Relaxed structures from a DFT study of F on C's site next to P on C's site in SiC (P63mc); 4H polytype, on the C site with 4 Si at 1.89 Å

They can include metastable forms, forms that only their symmetry keeps from distorting, and reference structures, such as a clean host or a free molecule. Many lattices were held, and may come from another functional. Learned potentials proposed many of the starting structures, and made any amorphous part.

A supercell with the defect (78 C, 1 F, 1 P and 80 Si atoms), relaxed in r2SCAN:
160
Lattice="-6.1558 10.6622 0 7.6948 -2.6655 -10.0772 -12.3116 -5.3311 0" pbc="T T T"
Si -4.611 -2.635 -10.074
Si 4.6 2.668 -10.056
Si -1.53 -2.638 -10.049
Si -6.19 0.027 -10.006
Si 0.016 0.002 -10.032
Si -3.095 0.051 -9.972
Si -4.638 2.698 -10.024
Si -1.536 2.68 -10.04
C -6.173 -5.317 -8.222
C -3.054 -5.313 -8.223
C -7.703 -2.668 -8.174
C -4.621 -2.664 -8.178
C -1.531 -2.658 -8.161
C 1.538 -2.662 -8.187
C 4.592 -2.651 -8.242
C -9.225 -0.014 -8.234
C 0.01 -0.002 -8.153
C 3.077 0 -8.19
C -10.762 2.674 -8.221
C -7.669 2.676 -8.221
C -1.54 2.675 -8.161
C 1.537 2.657 -8.202
C -6.154 5.342 -8.191
C -3.085 5.34 -8.196
C -0.004 5.316 -8.231
C -6.171 -0.004 -8.137
C -3.081 0.019 -8.107
C -4.613 2.692 -8.144
Si -4.613 -6.158 -7.657
Si -0.042 7.108 -7.689
Si -3.073 -3.55 -7.55
Si 4.615 -0.886 -7.574
Si -9.182 1.755 -7.647
Si 3.074 1.773 -7.555
Si -7.688 4.447 -7.57
Si -1.558 4.442 -7.582
Si 1.555 4.434 -7.608
Si -3.083 7.113 -7.569
Si -6.161 -3.553 -7.549
Si 0.001 -3.55 -7.547
Si -7.702 -0.895 -7.537
Si -4.622 -0.891 -7.524
Si -1.536 -0.885 -7.526
Si 1.544 -0.891 -7.544
Si -6.146 1.783 -7.541
Si -3.079 1.795 -7.517
Si 0 1.78 -7.548
Si -4.621 4.459 -7.542
C -12.354 1.792 -5.834
C -9.187 1.763 -5.778
C -10.773 4.493 -5.805
C -7.695 -6.222 -5.677
C -9.235 -3.556 -5.663
C -10.747 -0.894 -5.721
C -7.703 -0.891 -5.651
C 1.544 -0.891 -5.654
C -6.146 1.773 -5.653
C 0.004 1.779 -5.654
C -7.691 4.437 -5.676
C -1.556 4.443 -5.691
C -4.616 4.45 -5.65
C -6.154 7.104 -5.656
C -3.076 7.114 -5.667
C -6.162 -3.574 -5.649
C -3.079 -3.58 -5.649
C -4.618 -0.907 -5.638
C -1.536 -0.898 -5.639
C -3.072 1.781 -5.633
Si -10.764 2.679 -5.592
Si 0.011 5.349 -5.286
Si -6.15 -5.364 -5.034
Si -9.23 -5.331 -5.04
Si -10.767 -2.663 -5.047
Si -7.695 -2.669 -5.028
Si -4.619 -2.692 -5.023
Si -1.543 -2.682 -5.031
Si -9.233 0.023 -5.035
Si -6.154 -0.009 -5.028
Si -3.077 -0.009 -5.028
Si 0.003 -0.004 -5.033
Si -7.679 2.669 -5.046
Si -4.61 2.669 -5.026
Si -1.53 2.669 -5.035
Si -9.24 5.288 -5.04
Si -6.158 5.328 -5.035
Si -3.082 5.343 -5.039
Si -4.619 7.996 -5.034
Si -1.541 8.008 -5.05
F -10.791 2.755 -3.991
C -9.229 -5.327 -3.156
C -10.742 -2.683 -3.157
C -9.217 0.072 -3.156
C -13.905 2.698 -3.151
C -7.603 2.652 -3.166
C -6.172 5.319 -3.151
C -7.692 -2.672 -3.146
C -4.618 -2.721 -3.139
C -6.127 -0.023 -3.146
C -3.075 -0.025 -3.145
C 0.002 -0.009 -3.149
P -12.174 0.153 -3.137
C -4.585 2.659 -3.145
C -1.536 2.653 -3.145
C -12.295 5.236 -3.129
C -9.272 5.192 -3.134
C -3.123 5.327 -3.148
C -7.715 7.954 -3.147
C -4.636 7.994 -3.149
Si -10.753 -4.453 -2.531
Si -7.671 -4.467 -2.522
Si -12.283 -1.915 -2.468
Si -6.146 -1.799 -2.521
Si -3.09 -1.809 -2.525
Si -9.228 -1.721 -2.526
Si -7.657 0.884 -2.527
Si -4.607 0.879 -2.525
Si -1.544 0.867 -2.527
Si -6.121 3.545 -2.525
Si -15.413 3.577 -2.527
Si -3.071 3.553 -2.513
Si -10.777 6.143 -2.503
Si -7.732 6.155 -2.524
Si -4.658 6.216 -2.523
Si -6.175 8.866 -2.53
Si -14.03 0.991 -2.446
Si -9.138 3.381 -2.356
Si -10.502 1.438 -2.307
Si -12.337 3.426 -2.324
C -10.763 -4.43 -0.639
C -12.307 -1.776 -0.603
C -6.154 -1.771 -0.627
C -9.23 -1.741 -0.631
C -13.88 0.919 -0.578
C -7.687 0.903 -0.618
C -4.621 0.895 -0.638
C -1.541 0.893 -0.637
C -6.151 3.55 -0.625
C -15.402 3.563 -0.631
C -3.079 3.565 -0.626
C -13.848 6.242 -0.629
C -10.777 6.208 -0.604
C -7.702 6.21 -0.633
C -4.627 6.214 -0.633
C -9.241 8.88 -0.636
C -6.163 8.885 -0.639
C -10.751 0.952 -0.508
C -12.373 3.6 -0.46
C -9.207 3.584 -0.496
Si -10.749 -2.649 -0.015
Si -7.697 -2.646 -0.008
Si -6.156 0.005 -0.003
Si -3.093 0.004 -0.037
Si 0.007 0.006 -0.038
Si -4.618 2.666 -0.003
Si -1.55 2.674 -0.013
Si -15.376 5.344 -0.022
Si -6.164 5.322 -0.011
Si -10.78 7.993 -0.008
Si -7.702 7.985 -0.037
Si -4.622 7.992 -0.031
